Relaxed point defects in CdBeSe2 (Pna21)

Each is one defect in a periodic cell, named by the atoms that it adds and removes. Nearby atoms may have rearranged, and its site needn't be the most stable one. Unless it was free, the lattice is the bulk crystal's, which may come from another functional.

Sb in place of one Cd atom (Be16Cd15SbSe32, charge +3), relaxed in HSE06:
64
Lattice="-6.7872 -8.0318 6.525 6.7872 -8.0318 6.525 -6.7872 8.0318 6.525" pbc="T T T"
Cd -0.622 -0.999 3.444
Se -2.639 2.786 3.87
Se 0.369 -3.25 4.303
Se -3.073 -0.795 4.292
Be -6.237 -2.946 6.437
Cd 0.598 -7.054 6.476
Sb -6.156 -7.039 6.537
Cd 3.828 -5.011 6.452
Cd -2.694 -4.834 6.455
Be 0.479 -3.016 6.542
Be -2.931 -0.995 6.531
Cd -6.192 0.991 6.539
Cd -2.726 2.988 6.522
Be -6.168 4.964 6.474
Se -0.758 -1.222 7.129
Se -4.154 -2.779 7.164
Se -3.804 -7.218 7.498
Se -7.147 -4.891 7.513
Se -3.762 0.795 7.542
Se -7.152 3.306 7.545
Se 3.015 -7.23 7.568
Se -0.34 -4.828 7.565
Cd 2.792 -11.059 9.736
Cd -0.707 -1.133 9.739
Cd -4.012 -11.03 9.781
Cd -0.613 -8.976 9.791
Be 2.898 -7.021 9.816
Be -0.48 -5.064 9.803
Cd -4.028 -3.031 9.812
Cd -7.356 -0.993 9.778
Be -3.895 1.032 9.759
Be -7.252 3.013 9.779
Be -3.911 -6.994 9.923
Be -7.277 -5.089 9.928
Se 0.748 -6.814 10.429
Se -2.654 -5.233 10.376
Se -6.041 1.223 10.372
Se -9.41 2.816 10.39
Se -2.673 2.816 10.384
Se -6.045 -6.834 10.452
Se 0.371 -11.234 10.785
Se -3.043 -8.802 10.819
Se -6.446 -3.254 10.83
Se 0.376 -3.256 10.809
Se -9.8 -0.824 10.794
Se -3.064 -0.758 10.799
Cd -2.782 -5.014 13.027
Be -9.667 -1.109 12.975
Be -3.007 -0.933 13.002
Be -2.91 -9.061 13.07
Cd -6.162 -7.062 13.11
Be -6.292 -2.988 13.081
Se -4.101 -2.773 13.635
Se -4.154 -10.822 13.665
Se -0.755 -9.32 13.672
Se -10.873 -2.827 13.659
Se -7.56 -1.195 13.676
Se -0.672 -1.136 13.679
Se -3.731 -7.247 14.124
Se -7.096 -4.81 14.136
Cd -3.996 -11.085 16.286
Be -3.725 -7.035 16.347
Be -7.354 -4.926 16.349
Se -6.04 -6.832 17.027

Sb in place of one Cd atom (Be16Cd15SbSe32, charge +2, atomic moments summing to 0.7 μB), relaxed in HSE06:
64
Lattice="-6.7872 -8.0318 6.525 6.7872 -8.0318 6.525 -6.7872 8.0318 6.525" pbc="T T T"
Cd -0.64 -1.018 3.378
Se -2.654 2.794 3.879
Se 0.36 -3.255 4.302
Se -3.075 -0.786 4.3
Cd 0.611 -7.055 6.503
Cd 3.888 -4.997 6.482
Cd -2.732 -4.873 6.465
Be 0.474 -3.013 6.539
Be -6.269 -2.932 6.47
Be -2.925 -0.995 6.538
Cd -6.184 0.98 6.523
Cd -2.766 3.01 6.525
Be -6.245 4.954 6.497
Sb -6.225 -7.036 6.581
Se -0.757 -1.218 7.134
Se -4.157 -2.771 7.159
Se -3.784 -7.213 7.5
Se -7.16 3.239 7.547
Se 3.043 -7.243 7.56
Se -0.355 -4.82 7.559
Se -7.176 -4.74 7.552
Se -3.76 0.794 7.553
Cd 2.776 -11.054 9.758
Cd -4.017 -11.046 9.779
Cd -0.63 -8.99 9.79
Be 2.898 -7.017 9.803
Be -0.494 -5.054 9.797
Cd -4.025 -3.023 9.805
Cd -0.671 -1.074 9.756
Cd -7.381 -0.983 9.78
Be -3.891 1.022 9.779
Be -7.263 2.997 9.787
Be -3.915 -6.997 9.856
Be -7.294 -5.04 9.869
Se -6.068 -6.824 10.391
Se 0.742 -6.814 10.41
Se -2.665 -5.233 10.384
Se -6.04 1.217 10.395
Se -9.426 2.81 10.387
Se -2.664 2.807 10.398
Se 0.352 -11.239 10.798
Se -3.065 -8.801 10.809
Se 0.355 -3.253 10.809
Se -6.449 -3.236 10.83
Se -9.823 -0.807 10.794
Se -3.051 -0.768 10.815
Cd -2.799 -5.007 13.034
Be -9.699 -1.073 12.993
Be -2.977 -0.998 13.032
Be -2.927 -9.045 13.056
Cd -6.181 -7.048 13.061
Be -6.327 -2.993 13.073
Se -4.16 -10.819 13.666
Se -0.768 -9.271 13.667
Se -10.919 -2.81 13.659
Se -4.153 -2.79 13.652
Se -0.776 -1.319 13.717
Se -7.574 -1.197 13.674
Se -3.757 -7.244 14.102
Se -7.131 -4.807 14.115
Cd -4.013 -11.077 16.294
Be -3.794 -7.025 16.333
Be -7.326 -4.967 16.342
Se -6.034 -6.82 16.976

Sb in place of one Cd atom (Be16Cd15SbSe32, charge +1), relaxed in HSE06:
64
Lattice="-6.7872 -8.0318 6.525 6.7872 -8.0318 6.525 -6.7872 8.0318 6.525" pbc="T T T"
Cd -0.648 -1.044 3.301
Se -2.657 2.798 3.885
Se 0.359 -3.258 4.302
Se -3.061 -0.78 4.306
Cd 0.629 -7.058 6.527
Cd 3.942 -4.986 6.503
Cd -2.745 -4.9 6.47
Be 0.481 -3.008 6.537
Be -6.294 -2.896 6.501
Be -2.909 -0.997 6.543
Cd -6.158 0.976 6.502
Cd -2.784 3.024 6.529
Be -6.3 4.929 6.52
Sb -6.254 -7.032 6.647
Se -0.747 -1.216 7.141
Se -4.152 -2.766 7.152
Se -3.721 -7.212 7.51
Se -7.155 3.17 7.55
Se 3.072 -7.253 7.554
Se -0.352 -4.813 7.553
Se -7.196 -4.617 7.58
Se -3.743 0.79 7.562
Cd -4.016 -11.057 9.776
Cd 2.772 -11.047 9.773
Cd -0.633 -9.003 9.787
Be -3.901 -6.997 9.815
Be 2.908 -7.017 9.793
Be -7.301 -4.994 9.824
Be -0.493 -5.046 9.79
Cd -4.019 -3.022 9.798
Cd -7.387 -0.98 9.779
Cd -0.634 -1.031 9.778
Be -3.882 1.012 9.794
Be -7.262 2.981 9.792
Se -6.079 -6.82 10.335
Se 0.748 -6.818 10.387
Se -2.662 -5.231 10.396
Se -6.033 1.21 10.415
Se -9.43 2.807 10.383
Se -2.654 2.8 10.406
Se 0.346 -11.241 10.811
Se -3.069 -8.803 10.804
Se 0.35 -3.256 10.811
Se -6.443 -3.223 10.836
Se -9.828 -0.798 10.793
Se -3.039 -0.78 10.823
Be -2.931 -9.028 13.049
Cd -6.19 -7.044 13.017
Cd -2.8 -4.993 13.047
Be -9.706 -1.053 13.007
Be -6.342 -3.005 13.072
Be -2.956 -1.052 13.052
Se -4.155 -10.815 13.665
Se -0.77 -9.21 13.663
Se -10.943 -2.805 13.659
Se -4.191 -2.803 13.668
Se -0.835 -1.439 13.719
Se -7.569 -1.206 13.671
Se -3.772 -7.238 14.083
Se -7.148 -4.816 14.1
Cd -4.016 -11.074 16.298
Be -3.835 -7.02 16.319
Be -7.301 -4.995 16.336
Se -6.026 -6.81 16.967

Sb in place of one Cd atom (Be16Cd15SbSe32, atomic moments summing to 0.5 μB), relaxed in HSE06:
64
Lattice="-6.7872 -8.0318 6.525 6.7872 -8.0318 6.525 -6.7872 8.0318 6.525" pbc="T T T"
Cd -0.631 -1.011 3.169
Se -2.66 2.782 3.897
Se 0.336 -3.231 4.292
Se -3.034 -0.789 4.29
Cd 0.601 -7.05 6.545
Sb -5.829 -6.597 6.489
Cd -2.802 -4.967 6.485
Cd 3.924 -5.035 6.494
Be 0.472 -3.004 6.532
Be -6.315 -2.918 6.54
Be -2.907 -1.011 6.527
Cd -6.164 1.007 6.504
Cd -2.804 3.028 6.535
Be -6.345 5.021 6.538
Se -0.757 -1.225 7.134
Se -4.157 -2.78 7.152
Se -0.368 -4.796 7.549
Se 3.04 -7.276 7.557
Se -7.269 -4.607 7.622
Se -3.747 0.777 7.555
Se -7.127 3.211 7.568
Se -3.437 -7.287 7.687
Cd -4.031 -11.067 9.783
Cd 2.774 -11.058 9.792
Cd -0.619 -9.039 9.782
Be 2.904 -7.033 9.793
Be -7.289 -5.027 9.848
Be -0.488 -5.042 9.789
Cd -4.011 -3.042 9.793
Cd -0.664 -1.057 9.785
Cd -7.402 -0.979 9.802
Be -3.889 1.001 9.792
Be -7.266 2.992 9.802
Be -3.835 -7.029 9.874
Se -6.037 -6.831 10.356
Se 0.741 -6.83 10.387
Se -2.639 -5.226 10.443
Se -6.04 1.216 10.424
Se -9.44 2.787 10.386
Se -2.654 2.789 10.392
Se 0.348 -11.281 10.83
Se 0.358 -3.261 10.817
Se -6.435 -3.233 10.828
Se -9.84 -0.785 10.829
Se -3.068 -0.795 10.824
Se -3.033 -8.85 10.853
Cd -6.182 -7.062 13.017
Be -2.91 -9.062 13.073
Cd -2.764 -4.994 13.081
Be -6.291 -3.031 13.056
Be -9.656 -1.078 13.065
Be -2.899 -1.062 13.066
Se -0.77 -1.262 13.62
Se -4.154 -10.836 13.679
Se -0.751 -9.196 13.68
Se -10.947 -2.802 13.669
Se -4.158 -2.819 13.681
Se -7.501 -1.262 13.664
Se -3.75 -7.256 14.06
Se -7.152 -4.816 14.057
Cd -4.006 -11.071 16.316
Be -3.874 -7.025 16.284
Be -7.289 -5.025 16.287
Se -6.074 -6.853 16.786

Sb in place of one Cd atom (Be16Cd15SbSe32, charge -1), loosely relaxed in HSE06:
64
Lattice="-6.7872 -8.0318 6.525 6.7872 -8.0318 6.525 -6.7872 8.0318 6.525" pbc="T T T"
Cd -0.635 -1.017 3.108
Se -2.651 2.787 3.874
Se 0.332 -3.222 4.286
Se -3.025 -0.767 4.288
Cd -3.135 -4.959 6.377
Sb -5.543 -6.465 6.499
Cd 3.975 -5.065 6.518
Be 0.426 -3.03 6.543
Be -2.898 -0.945 6.537
Cd -6.161 0.984 6.476
Cd -2.797 3.06 6.515
Be -6.391 5.013 6.52
Cd 0.528 -7.007 6.572
Be -6.312 -2.88 6.567
Se -4.176 -2.637 7.182
Se -0.757 -1.211 7.156
Se 3.001 -7.286 7.543
Se -0.548 -4.781 7.496
Se -7.105 3.184 7.546
Se -7.21 -4.623 7.598
Se -3.745 0.834 7.554
Se -3.22 -7.387 7.818
Be -0.535 -5.034 9.739
Cd -4.03 -11.073 9.785
Cd 2.789 -11.048 9.793
Cd -0.635 -9.039 9.751
Be 2.896 -7.029 9.775
Be -7.271 -5.037 9.814
Cd -3.995 -3.048 9.788
Cd -7.401 -0.981 9.833
Cd -0.635 -1.001 9.829
Be -3.882 1.01 9.802
Be -7.242 2.996 9.781
Be -3.822 -7.091 9.892
Se -6.034 -6.854 10.339
Se -9.401 2.799 10.308
Se 0.725 -6.819 10.357
Se -6.031 1.22 10.435
Se -2.635 2.793 10.406
Se -2.659 -5.24 10.466
Se 0.364 -11.255 10.84
Se -6.426 -3.252 10.82
Se 0.338 -3.265 10.792
Se -3.071 -0.794 10.823
Se -3.022 -8.893 10.908
Se -9.84 -0.775 10.86
Cd -6.187 -7.073 12.993
Be -6.271 -3.074 13.048
Be -2.933 -9.1 13.11
Cd -2.754 -5.014 13.102
Be -9.649 -1.115 13.125
Be -2.913 -1.089 13.068
Se -7.461 -1.314 13.638
Se -0.805 -1.282 13.587
Se -4.179 -10.885 13.693
Se -0.775 -9.187 13.708
Se -10.973 -2.818 13.671
Se -4.162 -2.848 13.676
Se -3.767 -7.278 14.062
Se -7.15 -4.837 14.063
Cd -4.011 -11.055 16.332
Be -3.867 -7.01 16.279
Be -7.26 -5.019 16.306
Se -6.041 -6.819 16.84

Sb in place of one Cd atom (Be16Cd15SbSe32, charge -2, atomic moments summing to 0.6 μB), relaxed in HSE06:
64
Lattice="-6.7872 -8.0318 6.525 6.7872 -8.0318 6.525 -6.7872 8.0318 6.525" pbc="T T T"
Cd -0.564 -0.904 3.368
Se -2.677 2.85 3.855
Se 0.367 -3.199 4.331
Se -3.029 -0.743 4.331
Cd 4.986 -6.015 6.29
Cd 0.645 -6.95 6.538
Cd -6.138 0.93 6.483
Cd -2.916 3.101 6.469
Cd -2.837 -5.019 6.555
Be -6.32 -2.915 6.599
Be 0.573 -2.947 6.583
Be -2.86 -0.97 6.562
Be -6.347 4.941 6.565
Se -4.104 -2.727 7.11
Se -0.716 -1.178 7.2
Se 3.041 -7.304 7.578
Se -3.805 -7.192 7.591
Se -0.367 -4.743 7.56
Se -3.727 0.811 7.565
Se -7.099 3.114 7.563
Se -6.932 -4.635 7.705
Cd -0.642 -8.988 9.747
Cd -4.06 -3.023 9.738
Cd -3.991 -11.062 9.849
Cd 2.777 -11.023 9.815
Be -3.877 -6.982 9.782
Be 2.93 -6.994 9.795
Be -0.481 -5.038 9.787
Be -7.283 -4.925 9.809
Cd -7.465 -0.918 9.785
Be -3.845 1.023 9.808
Be -7.233 3.031 9.815
Cd -0.597 -0.994 9.867
Se 0.756 -6.821 10.375
Se -2.649 -5.195 10.402
Se -6.015 1.246 10.422
Se -2.609 2.804 10.4
Se -9.381 2.856 10.411
Se -6.038 -6.738 10.467
Se 0.339 -11.181 10.83
Se -3.049 -8.785 10.809
Se 0.376 -3.311 10.839
Se -6.465 -3.137 10.834
Se -9.897 -0.715 10.807
Se -3.096 -0.819 10.853
Be -2.944 -9.069 13.042
Cd -2.745 -4.954 13.034
Be -6.403 -2.934 13.034
Cd -6.167 -6.973 13.13
Be -3.043 -1.133 13.129
Be -9.767 -0.906 13.082
Se -4.074 -10.881 13.592
Se -7.572 -1.126 13.636
Se -0.767 -9.19 13.673
Se -4.28 -2.873 13.693
Se -10.995 -2.732 13.714
Se -1.025 -1.638 13.928
Se -3.683 -7.212 14.004
Se -7.276 -4.703 13.979
Cd -4.032 -10.998 16.187
Be -3.808 -6.919 16.22
Be -7.295 -4.88 16.203
Se -5.948 -6.568 16.527
Sb -6.487 -7.818 18.904

Sb in place of one Cd atom (Be16Cd15SbSe32, charge -3), relaxed in HSE06:
64
Lattice="-6.7872 -8.0318 6.525 6.7872 -8.0318 6.525 -6.7872 8.0318 6.525" pbc="T T T"
Cd -0.339 -0.69 3.075
Se -2.65 2.85 3.8
Se 0.33 -3.107 4.248
Se -2.855 -0.72 4.254
Cd 5.154 -6.256 6.334
Cd -6.072 0.841 6.431
Cd -2.944 3.073 6.423
Cd 0.605 -6.953 6.531
Cd -2.817 -4.97 6.49
Be 0.575 -2.889 6.514
Be -2.785 -0.96 6.51
Be -6.378 4.928 6.504
Be -6.303 -2.913 6.551
Sb -6.536 -8.263 6.907
Se -4.082 -2.694 7.076
Se -0.684 -1.161 7.236
Se 2.992 -7.345 7.538
Se -0.35 -4.702 7.513
Se -3.689 0.787 7.546
Se -7 2.995 7.522
Se -3.817 -7.119 7.562
Se -6.894 -4.631 7.661
Cd 2.843 -10.938 9.737
Be -0.447 -4.961 9.747
Cd -4.07 -3.017 9.714
Cd -0.641 -8.98 9.752
Be 2.963 -7.027 9.755
Be -3.862 -6.897 9.785
Be -7.234 -4.875 9.784
Cd -7.497 -0.843 9.759
Be -3.831 1.025 9.794
Be -7.213 3.058 9.763
Cd -3.976 -11.101 9.896
Cd -0.495 -0.831 9.985
Se 0.785 -6.791 10.341
Se -2.589 -5.141 10.395
Se -6.005 1.274 10.419
Se -9.385 2.884 10.36
Se -2.582 2.754 10.503
Se -5.925 -6.532 10.607
Se 0.382 -11.177 10.797
Se -3.057 -8.745 10.788
Se 0.417 -3.21 10.789
Se -6.51 -3.056 10.803
Se -3.059 -0.812 10.795
Se -9.919 -0.709 10.819
Be -2.959 -9.015 13.026
Cd -2.718 -4.877 13.043
Be -6.58 -2.962 13.03
Be -3.26 -1.194 13.014
Be -9.837 -0.903 13.101
Cd -6.159 -6.956 13.199
Se -4.069 -10.843 13.54
Se -4.517 -2.901 13.647
Se -7.657 -1.105 13.643
Se -0.777 -9.203 13.65
Se -10.998 -2.79 13.741
Se -1.512 -2.196 13.786
Se -3.675 -7.165 14.044
Se -7.355 -4.746 14.031
Cd -3.981 -10.993 16.133
Be -3.885 -6.91 16.266
Be -7.273 -4.961 16.26
Se -5.974 -6.621 16.839

Cl in place of one Se atom (Be16Cd16ClSe31, charge -1), relaxed in r2SCAN:
64
Lattice="-6.7872 -8.0318 6.525 6.7872 -8.0318 6.525 -6.7872 8.0318 6.525" pbc="T T T"
Cd -0.647 -1.01 3.243
Se -2.715 2.749 3.908
Se 0.379 -3.173 4.284
Se -3.061 -0.782 4.275
Cd 0.622 -7.073 6.488
Cd -2.737 -5.028 6.511
Be -6.264 -2.978 6.522
Be 0.498 -3.017 6.535
Be -2.911 -1.035 6.516
Cd -6.187 0.971 6.539
Be -6.28 5.018 6.505
Cd -6.165 -7.027 6.579
Cd 4.043 -5.003 6.591
Cd -2.799 2.976 6.558
Se -4.083 -2.841 7.047
Se -0.745 -1.243 7.155
Se -3.704 -7.274 7.516
Se -0.324 -4.828 7.547
Se -7.149 3.244 7.524
Se 3.033 -7.254 7.572
Se -3.762 0.754 7.6
Se -7.106 -4.778 7.665
Cd -4.677 -2.268 9.619
Cd -7.049 -1.056 9.74
Cd 2.811 -11.091 9.777
Cd -3.983 -11.042 9.763
Cd -0.598 -9.057 9.804
Be -3.815 -6.953 9.761
Be 2.842 -7.038 9.794
Be -0.584 -5.027 9.793
Cd -0.564 -1.016 9.789
Be -7.236 3.076 9.78
Be -7.331 -5.223 9.906
Be -3.838 1.094 9.878
Se -2.764 -5.066 10.292
Se -6.018 -6.919 10.409
Se 0.691 -6.812 10.411
Se -5.981 1.395 10.438
Se -9.384 2.79 10.388
Se -2.605 2.856 10.474
Se 0.391 -11.303 10.814
Se -3.038 -8.787 10.76
Se 0.403 -3.258 10.794
Se -9.595 -0.808 10.754
Se -2.906 -0.666 10.869
Cl -6.642 -3.799 11.259
Cd -2.764 -5.012 12.899
Be -2.901 -9.035 12.991
Be -9.63 -1.038 13.007
Cd -6.143 -7.096 13.06
Be -2.894 -1.003 13.062
Be -6.321 -3.156 13.232
Se -0.778 -9.254 13.559
Se -10.897 -2.802 13.64
Se -4.139 -2.828 13.649
Se -4.126 -10.818 13.662
Se -7.483 -1.283 13.667
Se -0.73 -1.233 13.672
Se -3.707 -7.234 14.05
Se -7.175 -4.931 14.213
Cd -3.947 -11.014 16.308
Be -3.769 -7.061 16.31
Be -7.227 -5.102 16.414
Se -5.945 -6.872 16.989

Cl in place of one Se atom (Be16Cd16ClSe31, atomic moments summing to 0.5 μB), relaxed in r2SCAN:
64
Lattice="-6.7872 -8.0318 6.525 6.7872 -8.0318 6.525 -6.7872 8.0318 6.525" pbc="T T T"
Cd -0.644 -1.005 3.246
Se -2.71 2.784 3.894
Se 0.375 -3.198 4.273
Se -3.07 -0.769 4.266
Cd -6.177 -7.035 6.547
Cd 0.611 -7.047 6.518
Cd -2.766 -5.02 6.487
Cd 4.018 -4.989 6.547
Be -6.291 -2.994 6.499
Be 0.488 -3.003 6.52
Be -2.917 -1.002 6.504
Cd -6.183 0.987 6.503
Cd -2.818 3.013 6.542
Be -6.298 5.034 6.509
Se -4.122 -2.813 7.041
Se -0.76 -1.231 7.139
Se -3.726 -7.257 7.519
Se -0.358 -4.8 7.534
Se -7.151 3.239 7.518
Se 3.031 -7.236 7.558
Se -7.127 -4.779 7.619
Se -3.769 0.776 7.573
Cd -4.277 -2.707 9.684
Cd -7.007 -1.031 9.683
Cd 2.793 -11.072 9.766
Cd -3.984 -11.02 9.762
Cd -0.609 -9.032 9.787
Be 2.847 -7.012 9.784
Be -3.869 -6.947 9.758
Be -7.352 -5.177 9.842
Be -0.571 -4.977 9.774
Cd -0.592 -0.987 9.776
Be -3.858 1.08 9.827
Be -7.261 3.05 9.766
Se -2.784 -5.049 10.318
Se -6.047 -6.864 10.407
Se 0.678 -6.781 10.389
Se -5.997 1.331 10.435
Se -9.407 2.799 10.374
Se -2.619 2.84 10.431
Se -9.581 -0.803 10.74
Se 0.368 -11.284 10.794
Se -3.039 -8.76 10.779
Se 0.38 -3.223 10.792
Se -2.985 -0.702 10.841
Cl -6.635 -3.589 11.108
Be -2.912 -9.029 13.016
Cd -2.779 -5.003 12.962
Be -9.654 -1.018 12.991
Cd -6.157 -7.087 13.054
Be -2.912 -0.995 13.062
Be -6.331 -3.091 13.203
Se -0.753 -9.259 13.594
Se -10.916 -2.775 13.639
Se -4.157 -2.807 13.633
Se -4.136 -10.809 13.655
Se -7.507 -1.253 13.657
Se -0.75 -1.222 13.665
Se -3.724 -7.235 14.057
Se -7.173 -4.886 14.137
Cd -3.969 -10.993 16.301
Be -3.791 -7.061 16.312
Be -7.244 -5.075 16.36
Se -5.974 -6.851 16.956

Cl in place of one Se atom (Be40Cd40ClSe79, charge +1), relaxed in r2SCAN:
160
Lattice="0 16.0636 0 6.7872 8.0318 -13.0499 -13.5744 8.0318 -6.525" pbc="T T T"
Se -7.141 19.294 -18.517
Se -7.152 27.324 -18.536
Cd -3.786 21.075 -16.384
Cd -7.502 23.346 -16.404
Cd -3.995 13.033 -16.32
Cd -7.399 15.09 -16.313
Cd -0.602 15.075 -16.32
Be -3.885 17.061 -16.307
Be -7.281 19.036 -16.302
Be -0.481 19.068 -16.297
Cd -0.585 23.124 -16.308
Be -3.871 25.118 -16.317
Be -7.28 27.128 -16.294
Be -0.486 27.104 -16.303
Se -6.038 17.308 -15.668
Se 0.738 17.282 -15.684
Se -2.656 18.841 -15.661
Se 0.741 25.321 -15.679
Se -6.021 25.354 -15.656
Se -2.651 26.891 -15.686
Se 0.36 12.837 -15.284
Se -6.423 12.855 -15.279
Se -3.034 15.274 -15.283
Cl -6.44 20.825 -15.27
Se 0.351 20.872 -15.278
Se -3.054 23.31 -15.277
Cd 3.998 11.058 -13.055
Cd 3.995 19.103 -13.052
Cd -2.781 11.071 -13.046
Be -6.295 13.061 -13.034
Be 0.484 13.053 -13.041
Be -2.902 15.045 -13.038
Be -9.695 15.053 -13.035
Be 3.872 15.057 -13.043
Cd -6.176 17.017 -13.032
Cd 0.609 17.037 -13.049
Cd -9.612 19.09 -13.024
Cd -2.767 19.067 -13.013
Be -6.297 21.083 -12.954
Be 0.488 21.093 -13.034
Be -9.698 23.074 -13.025
Be -2.907 23.084 -13.028
Be 3.882 23.088 -13.033
Cd -6.17 25.101 -13.009
Cd 0.608 25.08 -13.04
Cd -9.584 27.13 -13.047
Se -4.14 21.282 -12.457
Se -7.516 22.868 -12.465
Se -4.133 13.266 -12.419
Se 2.655 13.266 -12.438
Se -7.534 14.836 -12.413
Se -0.74 14.84 -12.423
Se 6.054 14.843 -12.44
Se 2.652 21.305 -12.419
Se -0.748 22.875 -12.42
Se 6.047 22.88 -12.419
Se 3.04 8.826 -12.01
Se -7.155 11.269 -12.013
Se -0.357 11.256 -12.015
Se -10.549 16.845 -12.014
Se -3.752 16.839 -12.009
Se 3.04 16.856 -12.015
Se -7.155 19.279 -12.041
Se -0.341 19.286 -12.014
Se -10.536 24.879 -12.021
Se -3.742 24.884 -12.015
Be -3.878 9.04 -9.769
Be 2.92 9.049 -9.769
Be -7.276 11.039 -9.769
Be -0.489 11.035 -9.771
Cd -10.791 13.031 -9.793
Cd -3.998 13.029 -9.779
Cd 2.753 13.009 -9.814
Cd -7.39 15.074 -9.773
Cd -0.615 15.079 -9.787
Be -10.669 17.07 -9.771
Be -3.882 17.07 -9.765
Be 2.899 17.072 -9.772
Be -7.276 19.07 -9.778
Be -0.482 19.067 -9.77
Cd -10.797 21.06 -9.774
Cd -3.994 21.057 -9.785
Cd 2.787 21.067 -9.785
Cd -7.389 23.109 -9.792
Cd -0.592 23.116 -9.78
Be -10.67 25.099 -9.776
Se -6.048 9.248 -9.168
Se 0.754 9.259 -9.158
Se -9.444 10.826 -9.17
Se -2.652 10.824 -9.156
Se -6.049 17.286 -9.165
Se 0.743 17.277 -9.155
Se -9.44 18.858 -9.167
Se -2.65 18.858 -9.164
Se 4.135 18.856 -9.158
Se 4.159 10.851 -9.142
Se -3.029 7.236 -8.765
Se 3.756 7.247 -8.752
Se 3.736 15.243 -8.751
Se -9.824 15.269 -8.753
Se -6.426 20.869 -8.77
Se 0.362 20.868 -8.755
Se -9.816 23.302 -8.762
Se -6.427 12.833 -8.747
Se 0.35 12.838 -8.75
Se -3.038 15.272 -8.749
Cd -12.958 17.077 -6.55
Be 0.485 5.023 -6.511
Be -2.909 7.021 -6.516
Cd -12.966 9.01 -6.528
Cd -6.179 9.011 -6.527
Cd 0.594 9.014 -6.523
Cd -9.559 11.039 -6.545
Cd -2.793 11.066 -6.519
Be -13.087 13.043 -6.508
Be -6.302 13.058 -6.504
Be 0.478 13.057 -6.505
Be -9.691 15.063 -6.515
Be -2.91 15.053 -6.506
Cd -6.179 17.048 -6.526
Cd 0.599 17.044 -6.515
Cd -9.568 19.103 -6.53
Cd -2.788 19.094 -6.524
Be -13.087 21.091 -6.508
Be -6.299 21.088 -6.518
Be -9.69 23.084 -6.516
Se 2.65 5.238 -5.9
Se -7.528 6.81 -5.906
Se -0.745 6.808 -5.903
Se -10.923 13.261 -5.911
Se -4.14 13.269 -5.894
Se 2.645 13.271 -5.89
Se -7.534 14.847 -5.893
Se -0.746 14.843 -5.893
Se -10.921 21.3 -5.903
Se -4.135 21.299 -5.906
Se -10.542 8.821 -5.494
Se -3.755 8.822 -5.494
Se -7.148 11.255 -5.489
Se -0.363 11.257 -5.491
Se -10.544 16.86 -5.499
Se -3.754 16.855 -5.491
Se -7.145 19.288 -5.497
Se -0.359 19.289 -5.489
Cd -3.999 4.996 -3.271
Cd -0.609 7.046 -3.271
Cd -4 13.032 -3.26
Cd -0.612 15.079 -3.259
Be -0.487 3.005 -3.246
Be -3.882 9.038 -3.25
Be -0.495 11.042 -3.248
Be -3.881 17.07 -3.247
Se -2.651 2.795 -2.635
Se 0.738 9.252 -2.649
Se -2.658 10.826 -2.635
Se 0.741 17.282 -2.634
Se 0.358 4.807 -2.22
Se -3.034 7.236 -2.232
Se 0.352 12.838 -2.224
Se -3.038 15.272 -2.226

Cl in place of one Se atom (Be16Cd16ClSe31, charge +1), relaxed in HSE06:
64
Lattice="-6.7872 -8.0318 6.525 6.7872 -8.0318 6.525 -6.7872 8.0318 6.525" pbc="T T T"
Cd -0.623 -0.98 3.261
Se -2.631 2.817 3.898
Se 0.348 -3.214 4.303
Se -3.048 -0.794 4.298
Cd -6.175 -7.051 6.535
Cd -2.777 -5.024 6.503
Cd 4.013 -5.003 6.522
Be -6.304 -3.015 6.547
Be 0.475 -3.005 6.542
Be -2.91 -1.007 6.535
Cd -6.166 0.999 6.497
Cd -2.805 3.03 6.544
Be -6.312 5.027 6.545
Cd 0.626 -7.03 6.557
Se -4.143 -2.808 7.127
Se -0.758 -1.223 7.151
Se -3.744 -7.251 7.562
Se 3.051 -7.241 7.569
Se -7.133 -4.798 7.589
Se -0.367 -4.8 7.567
Se -3.756 0.783 7.562
Se -7.137 3.222 7.567
Cd -3.796 -3.021 9.706
Cd -7.517 -0.74 9.685
Cd -4.012 -11.064 9.793
Cd 2.769 -11.066 9.776
Cd -0.607 -9.021 9.771
Be -3.882 -7.032 9.796
Be 2.927 -7.018 9.806
Be -7.282 -5.068 9.803
Be -0.481 -5.024 9.804
Cd -0.614 -0.977 9.794
Be -3.87 1.018 9.789
Be -7.275 3.028 9.804
Se -6.035 -6.799 10.419
Se 0.753 -6.81 10.387
Se -2.653 -5.252 10.424
Se -6.022 1.253 10.431
Se -9.439 2.793 10.39
Se -2.642 2.795 10.403
Se 0.349 -11.261 10.83
Se -3.032 -8.821 10.818
Se 0.341 -3.224 10.829
Se -9.841 -0.818 10.831
Se -3.069 -0.792 10.83
Cl -6.453 -3.293 10.85
Be -2.922 -9.053 13.058
Cd -6.174 -7.07 13.061
Cd -2.772 -5.028 13.075
Be -9.704 -1.026 13.077
Be -2.917 -1.011 13.075
Be -6.306 -3.014 13.152
Se -4.15 -2.814 13.634
Se -7.526 -1.225 13.628
Se -4.145 -10.84 13.656
Se -0.746 -9.252 13.652
Se -10.937 -2.8 13.671
Se -0.759 -1.221 13.667
Se -3.75 -7.26 14.095
Se -7.148 -4.82 14.078
Cd -4.036 -11.08 16.288
Be -3.888 -7.029 16.333
Be -7.271 -5.028 16.333
Se -6.044 -6.814 16.938
